Relaxed structures from a DFT study of a vacancy of O at the 180° domain wall on (100) in polar orthorhombic (Pca21) Hf0.5Zr0.5O2

They can include metastable forms and reference structures, such as a clean host or a free molecule. Learned potentials proposed many of the starting structures, and made any amorphous part.

The defect with the wall at one place (Hf32O127Zr32, charge +2), relaxed in r2SCAN+rVV10:
191
Lattice="5.0629 5.039 0 -5.0629 5.039 0 0.1845 -0.3159 42.0486" pbc="T T T"
O -1.271 3.87 0.131
O 3.792 3.87 0.131
O -3.851 6.098 0.49
O 1.212 6.098 0.49
Hf -0.196 2.406 1.146
Hf -0.196 7.445 1.146
Zr -2.684 4.748 1.462
Zr 2.379 4.748 1.462
O -1.023 5.848 2.134
O 4.04 5.848 2.134
O 1.096 3.366 2.491
O 1.096 8.405 2.491
O -1.431 3.399 2.744
O -1.431 8.438 2.744
O -3.495 5.748 3.224
O 1.568 5.748 3.224
Hf -0.183 4.739 3.768
Hf -0.183 9.778 3.768
Zr 2.366 2.362 4.081
Zr 2.366 7.401 4.081
O -0.911 1.347 4.708
O -0.91 6.386 4.708
O 1.09 3.727 5.139
O 1.09 8.766 5.14
O -1.424 3.734 5.363
O 3.639 3.734 5.363
O -3.428 6.412 5.888
O 1.635 6.412 5.888
Hf -0.173 2.363 6.389
Hf -0.173 7.401 6.389
Zr -2.7 4.714 6.707
Zr 2.363 4.714 6.707
O -0.874 5.716 7.314
O 4.189 5.716 7.314
O 1.097 3.338 7.786
O 1.097 8.377 7.788
O -1.422 3.327 7.984
O -1.422 8.366 7.984
O -3.412 5.676 8.536
O 1.653 5.676 8.536
Hf -0.166 4.69 9.006
Hf -0.167 9.73 9.004
Zr 2.366 2.343 9.332
Zr 2.367 7.382 9.331
O -0.872 1.325 9.94
O -0.868 6.367 9.938
O 1.092 3.696 10.425
O 1.09 8.735 10.429
O -1.421 3.709 10.611
O 3.642 3.708 10.611
O -3.4 6.389 11.173
O 1.661 6.393 11.174
Hf -0.169 2.322 11.627
Hf -0.169 7.364 11.624
Zr -2.708 4.666 11.952
Zr 2.364 4.675 11.953
O -0.872 5.681 12.569
O 4.209 5.671 12.576
O 1.094 3.298 13.055
O 1.089 8.33 13.074
O -1.427 3.278 13.229
O -1.423 8.323 13.233
O -3.399 5.623 13.809
O 1.661 5.632 13.807
Hf -0.175 4.66 14.227
Hf -0.168 9.687 14.255
Zr 2.375 2.296 14.564
Zr 2.356 7.347 14.584
O -0.88 1.274 15.219
O -0.862 6.333 15.211
O 1.081 3.653 15.673
O 1.092 8.712 15.735
O -1.416 3.692 15.834
O 3.646 3.678 15.86
O -3.416 6.349 16.429
O 1.658 6.364 16.443
Hf -0.168 2.322 16.841
Hf -0.16 7.324 16.889
Zr 2.305 4.582 17.174
Zr -2.678 4.65 17.208
O -0.875 5.679 17.859
O 4.036 5.773 17.939
O 1.093 3.197 18.313
O -1.38 3.313 18.414
O -1.427 8.327 18.441
O 1.11 8.27 18.46
O 1.626 5.507 18.998
O -3.411 5.576 19.046
Hf 4.889 4.662 19.4
Hf -0.175 4.615 19.538
Zr 2.622 7.082 19.646
Zr 2.395 2.259 19.841
O -0.743 1.271 20.466
O -0.927 6.24 20.523
O 1.19 3.686 20.932
O -1.525 3.613 21.07
O -1.076 8.727 21.076
O 1.679 6.507 21.454
O -3.431 6.296 21.586
Hf -0.106 2.34 22.212
Hf -0.078 7.254 22.22
Zr 2.481 4.709 22.503
Zr -2.5 4.798 22.567
O 4.169 5.755 23.102
O -0.819 5.714 23.19
O 1.19 8.477 23.275
O 1.223 3.335 23.511
O -1.316 8.347 23.73
O -1.283 3.334 23.788
O 1.593 5.798 24.044
O -3.456 5.769 24.166
Hf 0.009 9.638 24.799
Hf 0.039 4.604 24.902
Zr 2.558 7.27 25.139
Zr 2.512 2.263 25.174
O -1.171 5.92 25.789
O 3.899 5.904 25.769
O -3.64 3.686 26.053
O 1.433 3.716 26.158
O -1.068 3.454 26.406
O -1.07 8.502 26.382
O 1.452 1.23 26.742
O 1.451 6.246 26.688
Zr -2.197 4.904 27.476
Zr 2.88 4.895 27.486
Hf 0.317 2.549 27.802
Hf 0.312 7.572 27.757
O -1.35 1.47 28.346
O -1.347 6.506 28.351
O -3.485 3.875 28.74
O 1.59 3.888 28.784
O -0.932 3.875 29.029
O 4.139 3.868 29.015
O 1.115 1.466 29.438
O 1.114 6.501 29.414
Zr -2.19 2.497 30.092
Zr -2.179 7.54 30.1
Hf -4.727 4.875 30.407
Hf 0.341 4.876 30.412
O -1.448 5.856 30.927
O 3.61 5.852 30.919
O -3.476 3.498 31.405
O 1.589 3.493 31.421
O -0.923 3.494 31.645
O -0.921 8.535 31.643
O 1.065 0.838 32.099
O 1.074 5.886 32.093
Zr -2.193 4.845 32.717
Zr 2.871 4.845 32.719
Hf 0.337 2.496 33.036
Hf 0.335 7.534 33.037
O -1.463 1.5 33.536
O -1.462 6.538 33.536
O -3.473 3.849 34.057
O 1.59 3.852 34.061
O -0.929 3.846 34.277
O 4.135 3.846 34.277
O 1.058 1.461 34.736
O 1.057 6.5 34.735
Zr -2.191 2.468 35.34
Zr 2.872 2.468 35.341
Hf -4.717 4.823 35.656
Hf 0.346 4.822 35.657
O -1.454 5.816 36.177
O 3.609 5.815 36.176
O -3.467 3.455 36.686
O 1.596 3.454 36.688
O -0.919 3.457 36.92
O -0.919 8.496 36.92
O 1.088 0.801 37.347
O 1.088 5.841 37.346
Zr -2.192 4.824 37.966
Zr 2.871 4.824 37.966
Hf 0.356 2.447 38.278
Hf 0.356 7.486 38.278
O -1.39 1.434 38.838
O -1.39 6.473 38.837
O -3.458 3.783 39.309
O 1.605 3.783 39.31
O -0.923 3.818 39.566
O 4.14 3.818 39.566
O 1.198 1.336 39.925
O 1.198 6.375 39.925
Zr -2.204 2.434 40.584
Zr 2.859 2.434 40.585
Hf -4.693 4.778 40.9
Hf 0.37 4.777 40.9
O -1.037 1.085 41.569
O -1.037 6.124 41.569
O 1.443 3.314 41.924
O 1.443 8.352 41.924

The defect with the wall at one place (Hf32O127Zr32, charge +2), relaxed in r2SCAN+rVV10:
191
Lattice="5.0629 5.039 0 -5.0629 5.039 0 0.1845 -0.3159 42.0486" pbc="T T T"
O -1.273 3.881 0.134
O 3.79 3.881 0.134
O -3.852 6.121 0.48
O 1.211 6.121 0.48
Hf -0.181 2.441 1.15
Hf -0.181 7.48 1.15
Zr -2.672 4.793 1.456
Zr 2.39 4.794 1.456
O -1.021 5.897 2.134
O 4.042 5.897 2.134
O 1.1 3.431 2.49
O 1.1 8.47 2.49
O -1.422 3.456 2.748
O -1.422 8.495 2.748
O -3.49 5.821 3.217
O 1.573 5.821 3.217
Hf -0.182 4.817 3.767
Hf 4.881 4.817 3.767
Zr 2.365 2.438 4.08
Zr 2.364 7.477 4.081
O -0.904 1.434 4.707
O -0.904 6.473 4.707
O 1.095 3.821 5.138
O 1.095 8.86 5.139
O -1.425 3.829 5.362
O 3.638 3.829 5.362
O -3.431 6.513 5.888
O 1.632 6.513 5.888
Hf -0.172 2.473 6.387
Hf -0.172 7.512 6.387
Zr -2.698 4.819 6.706
Zr 2.364 4.819 6.705
O -0.882 5.836 7.312
O 4.181 5.837 7.312
O 1.091 3.463 7.787
O 1.091 8.502 7.788
O -1.423 3.453 7.985
O -1.424 8.492 7.985
O -3.413 5.808 8.534
O 1.651 5.808 8.534
Hf -0.173 4.833 9.005
Hf 4.888 4.834 9.003
Zr 2.358 2.481 9.33
Zr 2.358 7.519 9.329
O -0.873 1.477 9.939
O -0.869 6.519 9.936
O 1.087 3.853 10.423
O 1.086 8.893 10.427
O -1.43 3.867 10.607
O 3.633 3.867 10.607
O 1.653 1.516 11.173
O 1.652 6.559 11.174
Hf -0.176 2.496 11.624
Hf -0.176 7.539 11.62
Zr -2.715 4.835 11.948
Zr 2.357 4.843 11.95
O -0.886 5.863 12.563
O 4.193 5.854 12.572
O 1.079 3.488 13.055
O 1.074 8.52 13.073
O -1.437 3.467 13.228
O 3.629 3.473 13.231
O -3.407 5.818 13.808
O 1.652 5.827 13.804
Hf -0.19 4.866 14.225
Hf 4.88 4.854 14.251
Zr 2.358 2.497 14.562
Zr 2.34 7.549 14.581
O -0.884 1.493 15.213
O -0.869 6.551 15.203
O 1.068 3.876 15.671
O 1.079 8.935 15.732
O -1.436 3.915 15.829
O 3.627 3.9 15.852
O 1.634 1.542 16.436
O 1.644 6.594 16.441
Hf -0.183 2.559 16.835
Hf -0.177 7.563 16.881
Zr 2.29 4.814 17.168
Zr -2.694 4.879 17.205
O -0.889 5.917 17.843
O 4.027 6.01 17.916
O 1.071 3.45 18.314
O 3.618 3.534 18.434
O -1.397 3.559 18.41
O 1.088 8.526 18.452
O 1.62 5.764 18.999
O -3.414 5.823 19.069
Hf 4.868 4.933 19.386
Hf -0.202 4.892 19.529
Zr 2.595 7.35 19.652
Zr 2.365 2.536 19.841
O -0.745 1.563 20.445
O -0.939 6.537 20.498
O 1.159 3.989 20.936
O -1.549 3.907 21.056
O 3.934 3.988 21.056
O 1.66 6.813 21.469
O 1.626 1.59 21.618
Hf -0.133 2.668 22.202
Hf -0.11 7.586 22.2
Zr 2.453 5.003 22.502
Zr -2.511 5.104 22.552
O -0.885 1.021 23.075
O -0.778 5.999 23.135
O 1.152 8.811 23.246
O 1.189 3.64 23.527
O 3.72 3.639 23.706
O -1.319 3.668 23.772
O 1.669 6.059 24.11
O -3.347 6.027 24.229
Hf 5.026 4.984 24.781
Hf -0.034 4.972 24.892
Zr -2.518 2.562 25.155
Zr 2.488 2.624 25.175
O -0.792 1.586 25.705
O -0.824 6.635 25.708
O -3.805 3.953 26.034
O 1.261 4.001 26.164
O -1.254 3.981 26.413
O 3.811 4.013 26.376
O 1.641 6.573 26.745
O 1.641 1.56 26.788
Hf 0.021 7.719 27.444
Hf 0.024 2.667 27.498
Zr -2.536 5.03 27.776
Zr 2.518 5.011 27.8
O -1.158 1.347 28.401
O -1.143 6.391 28.392
O -3.644 3.562 28.731
O 1.418 3.552 28.786
O -1.079 3.807 29.038
O 3.985 3.806 29.017
O -3.592 6.031 29.365
O 1.463 6.032 29.359
Zr -2.188 2.356 30.102
Zr -2.178 7.394 30.102
Hf -4.745 4.706 30.398
Hf 0.322 4.701 30.413
O -1.335 5.789 30.987
O 3.725 5.788 30.982
O -3.476 3.364 31.389
O 1.593 3.357 31.409
O -0.923 3.378 31.662
O -0.92 8.418 31.654
O 1.118 0.734 32.064
O 1.127 5.778 32.064
Zr -2.184 4.747 32.718
Zr 2.884 4.744 32.72
Hf 0.345 2.365 33.033
Hf 0.343 7.403 33.031
O -1.437 1.381 33.565
O -1.439 6.421 33.564
O -3.471 3.739 34.04
O 1.593 3.743 34.047
O -0.921 3.743 34.285
O 4.143 3.742 34.283
O 1.085 1.353 34.724
O 1.081 6.393 34.724
Zr -2.19 2.389 35.343
Zr -2.189 7.429 35.345
Hf -4.72 4.739 35.655
Hf 0.344 4.738 35.655
O -1.441 5.747 36.187
O 3.622 5.747 36.186
O -3.468 3.391 36.682
O 1.595 3.389 36.684
O -0.924 3.392 36.927
O -0.924 8.431 36.926
O 1.089 0.745 37.344
O 1.09 5.785 37.344
Zr -2.19 4.776 37.967
Zr 2.873 4.776 37.968
Hf 0.356 2.394 38.278
Hf 0.356 7.433 38.278
O -1.391 1.386 38.85
O -1.391 6.425 38.85
O -3.467 3.75 39.303
O 1.596 3.75 39.304
O -0.927 3.781 39.57
O 4.136 3.781 39.57
O 1.199 1.311 39.924
O 1.199 6.35 39.924
Zr -2.214 2.416 40.591
Zr 2.849 2.416 40.591
Hf -4.708 4.769 40.896
Hf 0.355 4.769 40.897
O -1.035 1.089 41.582
O -1.035 6.128 41.582
O 1.445 3.331 41.922
O 1.445 8.37 41.922
